Relaxed structures: I4/m Ti4O5(100) on P-3m1 BaMg2P2(10-11)

4 cells of Ti4O5(100) on 3 of BaMg2P2(10-11), with [01-2] along [1-10-1]; the film is strained by +2.1% and −1.0% in the plane and −0.4% along its normal. The learned potential PET-MAD placed the film on the substrate, for up to three pairs of terminations. DFT then relaxed up to 6 Å on each side of the interface, with the rest of the substrate held and the rest of the film rigid, and the same atoms of each slab alone.

The interface (21 Ba, 42 Mg, 80 O, 42 P and 64 Ti atoms), relaxed in r2SCAN+rVV10:
249
Lattice="-6.525 -8.4632 0 6.525 -8.4632 0 0 0 50.4" pbc="T T F"
Mg 0.001 -13.741 7.499
Mg -2.174 -5.278 7.499
Mg 2.175 -5.278 7.499
P -2.173 -12.518 7.893
P 2.177 -12.518 7.893
P 0.002 -4.054 7.893
Ba -4.348 -10.03 8.002
Ba 0.002 -10.03 8.002
Ba 4.353 -10.03 8.002
P 0 -16.107 8.343
P -2.175 -7.644 8.343
P 2.175 -7.643 8.343
Mg -4.349 -6.472 9.167
Mg 0.001 -6.472 9.167
Mg 4.351 -6.472 9.167
Mg -2.175 -12.075 10.48
Mg 2.175 -12.075 10.48
Mg 0 -3.612 10.48
P -4.351 -10.827 11.234
P 0 -10.827 11.234
P 4.349 -10.827 11.234
Ba 0 -16.855 11.486
Ba -2.175 -8.392 11.486
Ba 2.175 -8.392 11.486
P -4.351 -5.937 11.7
P -0.001 -5.937 11.7
P 4.349 -5.937 11.7
Mg 0 -13.168 12.444
Mg -2.175 -4.705 12.444
Mg 2.175 -4.705 12.444
Mg -4.35 -10.387 13.866
Mg 0 -10.387 13.866
Mg 4.35 -10.387 13.866
P -2.175 -9.149 14.653
P 2.175 -9.149 14.653
P 0 -0.685 14.653
Ba -4.35 -6.708 14.842
Ba 0 -6.708 14.842
Ba 4.35 -6.708 14.842
P 0 -12.73 15.031
P -2.175 -4.267 15.031
P 2.175 -4.267 15.031
Mg -2.175 -11.491 15.817
Mg 2.175 -11.491 15.817
Mg 0 -3.028 15.817
Mg -2.175 -8.71 17.239
Mg 2.175 -8.71 17.239
Mg 0 -0.247 17.239
P -4.35 -7.472 18.026
P 0 -7.472 18.026
P 4.35 -7.472 18.026
Ba 0 -13.494 18.215
Ba -2.175 -5.031 18.215
Ba 2.175 -5.031 18.215
P -2.175 -11.053 18.404
P 2.175 -11.053 18.404
P 0 -2.59 18.404
Mg -4.35 -9.815 19.191
Mg 0 -9.815 19.191
Mg 4.35 -9.815 19.191
Mg -4.35 -7.033 20.613
Mg 0 -7.033 20.613
Mg 4.35 -7.033 20.613
P 0 -14.258 21.399
P -2.175 -5.795 21.399
P 2.175 -5.795 21.399
Ba -2.175 -11.817 21.588
Ba 2.175 -11.817 21.588
Ba 0 -3.354 21.588
P -4.35 -9.376 21.777
P 0 -9.376 21.777
P 4.35 -9.376 21.777
Mg 0 -16.601 22.564
Mg -2.175 -8.138 22.564
Mg 2.175 -8.138 22.564
Mg 0 -13.82 23.986
Mg -2.175 -5.356 23.986
Mg 2.175 -5.356 23.986
P -2.155 -12.593 24.831
P 2.186 -12.582 24.759
P -0.035 -4.075 24.803
Ba 4.326 -10.122 24.937
Ba -4.325 -10.141 24.952
Ba -0.008 -10.143 24.992
P -2.129 -7.728 25.147
P 2.158 -7.679 25.106
P -0.038 -16.188 25.163
Mg -4.32 -6.558 25.795
Mg -0.026 -6.427 25.941
Mg 4.323 -6.471 25.964
Mg 2.207 -12.214 27.351
Mg -2.026 -12.046 27.409
Mg -0.231 -3.633 27.388
P -4.283 -10.752 28.037
Ba 2.095 -8.489 28.13
P -4.321 -6.171 28.244
Ba 0.033 -0.112 28.316
P 0.126 -11.155 28.458
P 4.243 -10.891 28.547
P 0.038 -5.95 28.533
P 4.21 -6.129 28.639
Ba -2.156 -8.418 28.708
Mg 2.173 -4.644 28.652
Mg 0.004 -13.694 28.987
Mg -2.382 -4.835 29.447
O -4.239 -8.439 30.5
O 2.283 -4.161 30.604
O 2.369 -12.746 30.657
Ti -4.218 -10.506 30.701
O 2.268 -8.356 30.688
Ti 2.407 -10.684 30.76
Ti -4.23 -6.428 30.821
Ti 2.385 -6.27 30.853
O 0.25 -14.555 30.966
O 0.362 -1.924 31.15
O 0.463 -10.299 31.442
Ti 0.559 -12.328 31.471
O 0.495 -6.177 31.543
Ti 0.448 -4.075 31.495
Ti -5.982 -8.3 31.557
Ti 0.449 -8.24 31.602
Ti -1.549 -2.049 31.806
Ti -1.594 -14.632 31.906
Ti -1.437 -10.417 31.945
O -1.459 -12.519 32.025
O -1.563 -8.363 31.955
O 5.053 -8.336 32.029
Ti -1.415 -6.291 31.966
O -1.539 -4.133 32.039
Ti -3.609 -8.304 32.528
Ti 3.081 -8.14 32.514
Ti 3.022 -4.103 32.505
Ti 2.966 -12.399 32.56
O -3.442 -10.438 32.651
O 3.104 -10.299 32.712
O -3.417 -6.17 32.685
O 2.997 -6.121 32.809
O 1.103 -12.546 33.324
O 1.12 -4.032 33.307
O -5.453 -8.339 33.388
O 1.171 -8.283 33.358
O -0.952 -2.027 33.842
O -0.952 -14.724 33.86
O -0.976 -10.475 33.942
Ti -0.761 -8.379 34.014
O -0.967 -6.238 33.952
Ti -0.762 -4.144 34.048
Ti -0.776 -12.64 34.064
Ti 5.706 -8.427 34.086
O -2.824 -12.463 34.512
O -2.811 -8.238 34.521
O 3.697 -8.234 34.539
O -2.812 -4.006 34.544
Ti -2.898 -10.308 34.722
Ti 3.688 -10.336 34.708
Ti -2.883 -6.101 34.732
Ti 3.676 -6.086 34.743
Ti 1.719 -12.573 35.203
Ti -4.762 -8.348 35.227
Ti 1.703 -8.331 35.217
Ti 1.705 -4.109 35.191
O 1.687 -14.675 35.371
O -4.844 -10.443 35.374
O 1.706 -10.437 35.373
O 1.703 -6.203 35.387
Ti -0.326 -14.438 35.837
Ti -0.338 -1.753 35.849
Ti -0.322 -10.21 35.863
Ti -0.318 -5.964 35.869
O -0.22 -16.578 36.038
O -0.22 -12.347 36.038
O -0.22 -8.115 36.038
O -0.22 -3.884 36.038
O -2.188 -10.355 36.595
O 4.338 -10.355 36.595
O -2.188 -6.123 36.595
O 4.338 -6.123 36.595
O 2.378 -12.587 37.146
O -4.147 -8.355 37.146
O 2.378 -8.355 37.146
O 2.378 -4.124 37.146
Ti -4.077 -10.509 37.369
Ti 2.448 -10.509 37.369
Ti -4.077 -6.277 37.369
Ti 2.448 -6.277 37.369
O 0.406 -14.51 37.815
O 0.406 -10.278 37.815
O 0.406 -6.046 37.815
O 0.406 -1.815 37.815
Ti 0.465 -12.36 37.996
Ti -6.06 -8.129 37.996
Ti 0.465 -8.129 37.996
Ti 0.465 -3.897 37.996
Ti -1.596 -14.637 38.484
Ti -1.596 -10.406 38.484
Ti 4.929 -10.406 38.484
Ti -1.596 -6.174 38.484
O -1.531 -12.492 38.628
O -1.531 -8.261 38.628
O 4.994 -8.261 38.628
O -1.531 -4.029 38.628
Ti -3.555 -12.291 39.103
Ti 2.97 -12.291 39.103
Ti -3.555 -8.059 39.103
Ti 2.97 -8.059 39.103
O -3.483 -10.207 39.346
O 3.042 -10.207 39.346
O -3.483 -5.975 39.346
O 3.042 -5.975 39.346
O 1.071 -12.367 39.889
O -5.453 -8.135 39.889
O 1.071 -8.135 39.889
O 1.071 -3.904 39.889
O -0.981 -14.553 40.546
O -0.981 -10.322 40.546
O -0.981 -6.09 40.546
O -0.981 -1.859 40.546
Ti -0.811 -12.453 40.632
Ti -0.811 -8.222 40.632
Ti 5.713 -8.222 40.632
Ti -0.811 -3.99 40.632
O -2.881 -12.336 41.148
O -2.881 -8.105 41.148
O 3.644 -8.105 41.148
O -2.881 -3.873 41.148
Ti -2.954 -10.2 41.407
Ti 3.571 -10.2 41.407
Ti -2.954 -5.969 41.407
Ti 3.571 -5.969 41.407
Ti 1.646 -12.365 41.693
Ti -4.879 -8.134 41.693
Ti 1.646 -8.134 41.693
Ti 1.646 -3.902 41.693
O 1.675 -14.454 42.013
O -4.85 -10.222 42.013
O 1.675 -10.222 42.013
O 1.675 -5.99 42.013
Ti -0.31 -14.347 42.414
Ti -0.31 -10.116 42.414
Ti -0.31 -5.884 42.414
Ti -0.31 -1.652 42.414
O -0.115 -16.519 42.617
O -0.115 -12.287 42.617
O -0.115 -8.056 42.617
O -0.115 -3.824 42.617
O -2.074 -10.203 42.979
O 4.451 -10.203 42.979
O -2.074 -5.972 42.979
O 4.451 -5.972 42.979

The strained slab of I4/m Ti4O5(100) alone (80 O and 64 Ti atoms), relaxed in r2SCAN+rVV10:
144
Lattice="-6.525 -8.4632 0 6.525 -8.4632 0 0 0 25.6" pbc="T T F"
O 2.197 -12.67 6.556
O -4.328 -8.438 6.556
O 2.197 -8.438 6.556
O 2.197 -4.207 6.556
Ti -4.226 -10.665 6.911
Ti 2.299 -10.665 6.911
Ti -4.226 -6.434 6.911
Ti 2.299 -6.434 6.911
O 0.246 -14.711 7.155
O 0.246 -10.479 7.155
O 0.246 -6.248 7.155
O 0.246 -2.016 7.155
Ti 0.457 -12.548 7.53
Ti -6.068 -8.316 7.53
Ti 0.457 -8.316 7.53
Ti 0.457 -4.085 7.53
Ti -1.555 -14.713 7.985
Ti -1.555 -10.481 7.985
Ti -1.555 -6.25 7.985
Ti -1.555 -2.018 7.985
O -1.582 -12.626 8.115
O -1.582 -8.394 8.115
O 4.943 -8.394 8.115
O -1.582 -4.162 8.115
Ti 2.851 -12.502 8.555
Ti -3.674 -8.271 8.555
Ti 2.851 -8.271 8.555
Ti 2.851 -4.039 8.555
O -3.557 -10.4 8.78
O 2.968 -10.4 8.78
O -3.557 -6.169 8.78
O 2.968 -6.169 8.78
O 0.977 -12.618 9.394
O -5.548 -8.386 9.394
O 0.977 -8.386 9.394
O 0.977 -4.155 9.394
O -1.057 -14.813 9.965
O -1.057 -10.581 9.965
O -1.057 -6.35 9.965
O -1.057 -2.118 9.965
Ti -0.907 -12.73 10.128
Ti -0.907 -8.498 10.128
Ti 5.618 -8.498 10.128
Ti -0.907 -4.267 10.128
O -2.933 -12.514 10.571
O -2.933 -8.283 10.571
O 3.593 -8.283 10.571
O -2.932 -4.051 10.571
Ti -2.958 -10.367 10.776
Ti 3.567 -10.367 10.776
Ti -2.958 -6.136 10.776
Ti 3.567 -6.136 10.776
Ti 1.632 -12.643 11.254
Ti -4.893 -8.411 11.254
Ti 1.632 -8.411 11.254
Ti 1.632 -4.18 11.254
O 1.599 -14.739 11.432
O -4.926 -10.507 11.432
O 1.599 -10.507 11.432
O 1.599 -6.275 11.432
Ti -0.432 -14.502 11.903
Ti -0.432 -10.271 11.903
Ti -0.432 -6.039 11.903
Ti -0.432 -1.808 11.903
O -0.32 -12.412 12.091
O -0.32 -8.181 12.091
O 6.205 -8.181 12.091
O -0.32 -3.949 12.091
O -2.287 -10.421 12.648
O 4.238 -10.421 12.648
O -2.287 -6.189 12.648
O 4.238 -6.189 12.648
O 2.278 -12.653 13.199
O -4.247 -8.421 13.199
O 2.278 -8.421 13.199
O 2.278 -4.19 13.199
Ti -4.176 -10.575 13.422
Ti 2.349 -10.575 13.422
Ti -4.176 -6.343 13.422
Ti 2.349 -6.343 13.422
O 0.306 -14.575 13.868
O 0.306 -10.344 13.868
O 0.306 -6.112 13.868
O 0.306 -1.881 13.868
Ti 0.365 -12.426 14.049
Ti -6.16 -8.195 14.049
Ti 0.365 -8.195 14.049
Ti 0.365 -3.963 14.049
Ti -1.696 -14.703 14.537
Ti -1.696 -10.471 14.537
Ti 4.829 -10.471 14.537
Ti -1.696 -6.24 14.537
O -1.631 -12.558 14.681
O -1.631 -8.327 14.681
O 4.894 -8.327 14.681
O -1.631 -4.095 14.681
Ti 2.87 -12.357 15.156
Ti -3.655 -8.125 15.156
Ti 2.87 -8.125 15.156
Ti 2.87 -3.894 15.156
O -3.583 -10.273 15.399
O 2.942 -10.273 15.399
O -3.583 -6.041 15.399
O 2.942 -6.041 15.399
O 0.972 -12.433 15.941
O -5.553 -8.201 15.941
O 0.972 -8.201 15.941
O 0.972 -3.97 15.941
O -1.081 -14.619 16.599
O -1.081 -10.388 16.599
O -1.081 -6.156 16.599
O -1.081 -1.925 16.599
Ti -0.911 -12.519 16.685
Ti -0.911 -8.288 16.685
Ti 5.614 -8.288 16.685
Ti -0.911 -4.056 16.685
O -2.98 -12.402 17.201
O -2.98 -8.171 17.201
O 3.545 -8.171 17.201
O -2.98 -3.939 17.201
Ti -3.054 -10.266 17.46
Ti 3.471 -10.266 17.46
Ti -3.054 -6.035 17.46
Ti 3.471 -6.035 17.46
Ti 1.546 -12.431 17.746
Ti -4.979 -8.2 17.746
Ti 1.546 -8.2 17.746
Ti 1.546 -3.968 17.746
O 1.575 -14.519 18.066
O -4.95 -10.288 18.066
O 1.575 -10.288 18.066
O 1.575 -6.056 18.066
Ti -0.41 -14.413 18.467
Ti -0.41 -10.181 18.467
Ti -0.409 -5.95 18.467
Ti -0.409 -1.718 18.467
O -0.215 -16.585 18.67
O -0.215 -12.353 18.67
O -0.215 -8.122 18.67
O -0.215 -3.89 18.67
O -2.174 -10.269 19.032
O 4.352 -10.269 19.032
O -2.174 -6.038 19.032
O 4.352 -6.038 19.032

The interface (21 Ba, 42 Mg, 80 O, 42 P and 64 Ti atoms), relaxed in r2SCAN+rVV10:
249
Lattice="-6.525 -8.4632 0 6.525 -8.4632 0 0 0 50.4" pbc="T T F"
Mg 0.001 -13.741 7.401
Mg -2.174 -5.278 7.401
Mg 2.175 -5.278 7.401
P -2.173 -12.518 7.795
P 2.177 -12.518 7.795
P 0.002 -4.054 7.795
Ba -4.348 -10.03 7.903
Ba 0.002 -10.03 7.903
Ba 4.353 -10.03 7.903
P 0 -16.107 8.244
P -2.175 -7.644 8.244
P 2.175 -7.643 8.244
Mg -4.349 -6.472 9.068
Mg 0.001 -6.472 9.068
Mg 4.351 -6.472 9.068
Mg -2.175 -12.075 10.382
Mg 2.175 -12.075 10.382
Mg 0 -3.612 10.382
P -4.351 -10.827 11.136
P 0 -10.827 11.136
P 4.349 -10.827 11.136
Ba 0 -16.855 11.388
Ba -2.175 -8.392 11.388
Ba 2.175 -8.392 11.388
P -4.351 -5.937 11.601
P -0.001 -5.937 11.601
P 4.349 -5.937 11.601
Mg 0 -13.168 12.346
Mg -2.175 -4.705 12.346
Mg 2.175 -4.705 12.346
Mg -4.35 -10.387 13.768
Mg 0 -10.387 13.768
Mg 4.35 -10.387 13.768
P -2.175 -9.149 14.554
P 2.175 -9.149 14.554
P 0 -0.685 14.554
Ba -4.35 -6.708 14.743
Ba 0 -6.708 14.743
Ba 4.35 -6.708 14.743
P 0 -12.73 14.932
P -2.175 -4.267 14.932
P 2.175 -4.267 14.932
Mg -2.175 -11.491 15.719
Mg 2.175 -11.491 15.719
Mg 0 -3.028 15.719
Mg -2.175 -8.71 17.141
Mg 2.175 -8.71 17.141
Mg 0 -0.247 17.141
P -4.35 -7.472 17.928
P 0 -7.472 17.928
P 4.35 -7.472 17.928
Ba 0 -13.494 18.117
Ba -2.175 -5.031 18.117
Ba 2.175 -5.031 18.117
P -2.175 -11.053 18.306
P 2.175 -11.053 18.306
P 0 -2.59 18.306
Mg -4.35 -9.815 19.092
Mg 0 -9.815 19.092
Mg 4.35 -9.815 19.092
Mg -4.35 -7.033 20.515
Mg 0 -7.033 20.515
Mg 4.35 -7.033 20.515
P 0 -14.258 21.301
P -2.175 -5.795 21.301
P 2.175 -5.795 21.301
Ba -2.175 -11.817 21.49
Ba 2.175 -11.817 21.49
Ba 0 -3.354 21.49
P -4.35 -9.376 21.679
P 0 -9.376 21.679
P 4.35 -9.376 21.679
Mg 0 -16.601 22.466
Mg -2.175 -8.138 22.466
Mg 2.175 -8.138 22.466
Mg 0 -13.82 23.888
Mg -2.175 -5.356 23.888
Mg 2.175 -5.356 23.888
P -2.173 -12.616 24.629
P 2.156 -12.59 24.71
P 0 -4.064 24.684
Ba 0.003 -10.137 24.848
Ba 4.329 -10.15 24.901
Ba -4.342 -10.104 24.866
P -2.128 -7.693 25.049
P 2.152 -7.686 25.041
P 0.01 -16.194 25.092
Mg -4.321 -6.507 25.814
Mg 4.365 -6.527 25.774
Mg 0.001 -6.374 25.853
Mg -2.075 -12.084 27.094
Mg -0.002 -3.539 27.268
Mg 1.95 -12.22 27.35
P -4.256 -10.828 28.033
Ba 2.076 -8.512 28.106
P -0.107 -10.949 28.186
P 4.259 -10.854 28.156
Ba -2.023 -8.441 28.231
P -4.243 -6.096 28.343
P 4.325 -6.157 28.35
Ba 0.009 -16.783 28.516
P 0.055 -5.873 28.456
Mg 2.296 -4.769 28.749
Mg -2.137 -4.749 28.944
Mg -1.252 -12.694 29.854
Ti 3.351 -10.843 30.644
Ti -3.533 -10.704 30.59
O 3.208 -8.791 30.562
O -3.265 -8.741 30.605
Ti 3.346 -6.79 30.706
Ti -3.49 -6.619 30.701
O 3.155 -4.673 30.664
O -3.122 -4.546 30.706
O 1.534 -10.92 31.217
O -5.322 -6.985 31.248
Ti 1.401 -13.309 31.275
O 1.453 -6.806 31.253
O 1.206 -2.733 31.271
Ti 1.091 -4.691 31.415
Ti -5.216 -9.057 31.459
Ti 1.116 -8.893 31.451
O -0.613 -13.115 31.693
O 5.91 -9 31.837
O -0.696 -8.899 31.88
O -0.694 -4.727 31.931
O -2.606 -11.046 32.388
Ti 4.125 -8.896 32.441
O 4.004 -11.015 32.501
O -2.583 -6.783 32.497
O 4.069 -6.771 32.488
Ti -2.389 -13.141 32.605
Ti -2.497 -8.942 32.552
Ti -2.427 -4.676 32.652
O 2.055 -12.965 33.179
Ti -4.563 -10.988 33.218
Ti 2.001 -10.88 33.243
O 2.195 -8.838 33.248
Ti -4.584 -6.621 33.188
O 2.104 -4.663 33.187
O -4.412 -8.786 33.277
Ti 2.059 -6.784 33.25
Ti 0.039 -13.12 33.669
Ti 0.158 -8.872 33.716
Ti 0.086 -4.647 33.78
Ti 0.128 -0.452 33.751
O 0.049 -15.239 33.95
O 0.056 -10.993 33.939
O 0.074 -6.767 33.971
O 0.041 -2.534 33.978
Ti -1.994 -10.896 34.401
Ti 4.563 -6.61 34.434
Ti 4.533 -10.973 34.479
O 4.715 -8.851 34.491
O -1.802 -8.8 34.526
Ti -1.987 -6.634 34.451
O -1.859 -12.998 34.59
O -1.886 -4.578 34.62
O -3.835 -10.95 35.155
O 2.66 -10.937 35.181
O -3.843 -6.698 35.15
O 2.694 -6.718 35.195
O 0.687 -13.134 35.702
O -5.809 -8.899 35.734
O 0.717 -8.916 35.735
O 0.718 -4.682 35.748
Ti 0.855 -15.264 35.937
Ti 0.817 -11.054 35.945
Ti 0.858 -2.576 35.948
Ti 0.826 -6.834 35.955
O -1.239 -15.101 36.404
O -1.239 -10.87 36.404
O -1.239 -6.638 36.404
O -1.239 -2.407 36.404
Ti -1.172 -12.974 36.574
Ti -1.172 -8.743 36.574
Ti 5.353 -8.743 36.574
Ti -1.172 -4.511 36.574
Ti -3.223 -11.019 37.07
Ti 3.302 -11.019 37.07
Ti -3.223 -6.787 37.07
Ti 3.302 -6.787 37.07
O -3.167 -8.886 37.238
O 3.358 -8.886 37.238
O -3.167 -4.655 37.238
O 3.358 -4.655 37.238
Ti 1.313 -12.901 37.686
Ti -5.212 -8.67 37.686
Ti 1.313 -8.67 37.686
Ti 1.313 -4.438 37.686
O 1.398 -15.054 37.908
O 1.398 -10.823 37.908
O 1.398 -6.591 37.908
O 1.398 -2.36 37.908
O -0.559 -13.024 38.49
O -0.559 -8.792 38.49
O 5.965 -8.792 38.49
O -0.559 -4.56 38.49
O -2.585 -10.926 39.123
O 3.94 -10.926 39.123
O -2.585 -6.695 39.123
O 3.94 -6.695 39.123
Ti -2.418 -13.079 39.19
Ti -2.418 -8.847 39.19
Ti 4.107 -8.847 39.19
Ti -2.418 -4.616 39.19
O 2.046 -12.947 39.679
O -4.479 -8.715 39.679
O 2.046 -8.715 39.679
O 2.046 -4.484 39.679
Ti -4.539 -10.797 39.908
Ti 1.986 -10.797 39.908
Ti -4.539 -6.565 39.908
Ti 1.986 -6.565 39.908
O 0.028 -15.216 40.419
O 0.028 -10.985 40.419
O 0.028 -6.753 40.419
O 0.028 -2.521 40.419
Ti 0.101 -13.1 40.477
Ti 0.101 -8.868 40.477
Ti 0.101 -4.637 40.477
Ti 0.101 -0.405 40.477
O -1.956 -12.879 41.115
Ti -1.905 -10.737 41.126
Ti 4.62 -10.737 41.126
O -1.956 -8.648 41.115
O 4.569 -8.648 41.115
Ti -1.905 -6.506 41.126
Ti 4.62 -6.506 41.126
O -1.956 -4.416 41.115
O -3.723 -10.783 41.747
O 2.802 -10.783 41.747
O -3.723 -6.551 41.747
O 2.802 -6.551 41.747
Ti 0.961 -15.012 42.232
Ti 0.961 -10.78 42.232
Ti 0.961 -6.549 42.232
Ti 0.961 -2.317 42.232
O 0.887 -12.922 42.499
O -5.638 -8.691 42.499
O 0.887 -8.691 42.499
O 0.887 -4.459 42.499
Ti -1.012 -13.003 42.794
Ti -1.012 -8.771 42.794
Ti 5.513 -8.771 42.794
Ti -1.012 -4.54 42.794
O -1.023 -15.09 43.04
O -1.023 -10.858 43.04
O -1.023 -6.627 43.04
O -1.023 -2.395 43.04

The strained slab of I4/m Ti4O5(100) alone (80 O and 64 Ti atoms), relaxed in r2SCAN+rVV10:
144
Lattice="-6.525 -8.4632 0 6.525 -8.4632 0 0 0 25.6" pbc="T T F"
O -3.418 -8.828 6.644
O 3.106 -8.828 6.644
O -3.418 -4.596 6.644
O 3.107 -4.596 6.644
Ti -3.433 -10.93 6.829
Ti 3.091 -10.931 6.829
Ti -3.433 -6.699 6.829
Ti 3.091 -6.699 6.829
O 1.182 -15.171 7.024
O 1.182 -10.939 7.024
O 1.181 -6.707 7.024
O 1.182 -2.476 7.024
Ti 1.097 -13.048 7.379
Ti -5.428 -8.815 7.379
Ti 1.097 -8.815 7.379
Ti 1.097 -4.584 7.379
O -0.723 -13.061 7.835
O -0.723 -8.829 7.835
O 5.802 -8.829 7.835
O -0.723 -4.598 7.835
O -2.464 -10.943 8.515
O 4.06 -10.942 8.515
Ti -2.474 -8.83 8.55
O -2.466 -6.711 8.515
O 4.06 -6.711 8.515
Ti -2.474 -4.597 8.55
Ti -2.474 -13.061 8.55
Ti 4.052 -8.829 8.55
Ti -4.534 -10.933 9.071
Ti 1.99 -10.934 9.071
Ti -4.535 -6.702 9.071
Ti 1.99 -6.702 9.07
O 2.077 -13.05 9.206
O -4.449 -8.819 9.206
O 2.077 -8.819 9.206
O 2.076 -4.587 9.206
Ti 0.082 -13.044 9.691
Ti 0.082 -8.812 9.691
Ti 0.082 -4.581 9.691
Ti 0.082 -0.349 9.691
O 0.046 -15.173 9.931
O 0.046 -10.942 9.931
O 0.045 -6.71 9.931
O 0.046 -2.478 9.931
Ti -2.002 -10.899 10.448
Ti 4.523 -10.9 10.448
Ti -2.002 -6.668 10.448
Ti 4.523 -6.668 10.448
O -1.854 -13.023 10.54
O -1.854 -8.791 10.54
O 4.671 -8.791 10.54
O -1.854 -4.56 10.54
O -3.85 -10.939 11.1
O 2.675 -10.94 11.1
O -3.85 -6.708 11.1
O 2.675 -6.708 11.1
O 0.704 -13.107 11.708
O -5.821 -8.875 11.708
O 0.704 -8.875 11.708
O 0.704 -4.644 11.708
Ti 0.843 -15.251 11.925
Ti 0.843 -11.019 11.924
Ti 0.844 -6.787 11.925
Ti 0.843 -2.556 11.924
O -1.245 -15.07 12.38
O -1.245 -10.838 12.38
O -1.245 -6.607 12.38
O -1.245 -2.375 12.38
Ti -1.179 -12.943 12.55
Ti -1.179 -8.711 12.55
Ti 5.346 -8.711 12.55
Ti -1.179 -4.48 12.55
Ti -3.229 -10.987 13.046
Ti 3.296 -10.987 13.046
Ti -3.23 -6.756 13.046
Ti 3.296 -6.756 13.046
O -3.174 -8.855 13.214
O 3.351 -8.855 13.214
O -3.174 -4.623 13.214
O 3.351 -4.623 13.214
Ti 1.306 -12.87 13.662
Ti -5.219 -8.638 13.662
Ti 1.306 -8.638 13.662
Ti 1.306 -4.407 13.662
O 1.391 -15.023 13.884
O 1.391 -10.791 13.884
O 1.391 -6.56 13.884
O 1.391 -2.328 13.884
O -0.566 -12.992 14.467
O -0.566 -8.76 14.467
O 5.959 -8.76 14.467
O -0.566 -4.529 14.467
O -2.591 -10.895 15.099
O 3.934 -10.895 15.099
O -2.591 -6.663 15.099
O 3.934 -6.663 15.099
Ti -2.425 -13.047 15.167
Ti -2.425 -8.816 15.167
Ti 4.101 -8.816 15.167
Ti -2.425 -4.584 15.167
O 2.04 -12.915 15.655
O -4.485 -8.684 15.655
O 2.04 -8.684 15.655
O 2.04 -4.452 15.655
Ti -4.545 -10.765 15.884
Ti 1.98 -10.765 15.884
Ti -4.545 -6.534 15.884
Ti 1.98 -6.534 15.884
O 0.021 -15.185 16.395
O 0.021 -10.953 16.395
O 0.021 -6.721 16.395
O 0.021 -2.49 16.395
Ti 0.095 -13.068 16.453
Ti 0.095 -8.837 16.453
Ti 0.095 -4.605 16.453
Ti 0.095 -0.373 16.453
O -1.963 -12.848 17.091
Ti -1.912 -10.706 17.102
Ti 4.613 -10.706 17.102
O -1.963 -8.616 17.091
O 4.563 -8.616 17.091
Ti -1.912 -6.474 17.102
Ti 4.613 -6.474 17.102
O -1.962 -4.385 17.091
O -3.73 -10.751 17.723
O 2.795 -10.751 17.723
O -3.73 -6.52 17.723
O 2.795 -6.52 17.723
Ti 0.955 -14.98 18.209
Ti 0.955 -10.749 18.209
Ti 0.955 -6.517 18.209
Ti 0.955 -2.286 18.209
O 0.881 -12.891 18.476
O -5.644 -8.659 18.476
O 0.881 -8.659 18.476
O 0.881 -4.428 18.476
Ti -1.018 -12.972 18.771
Ti -1.018 -8.74 18.771
Ti 5.507 -8.74 18.771
Ti -1.018 -4.508 18.771
O -1.03 -15.059 19.016
O -1.029 -10.827 19.016
O -1.03 -6.595 19.016
O -1.03 -2.364 19.016
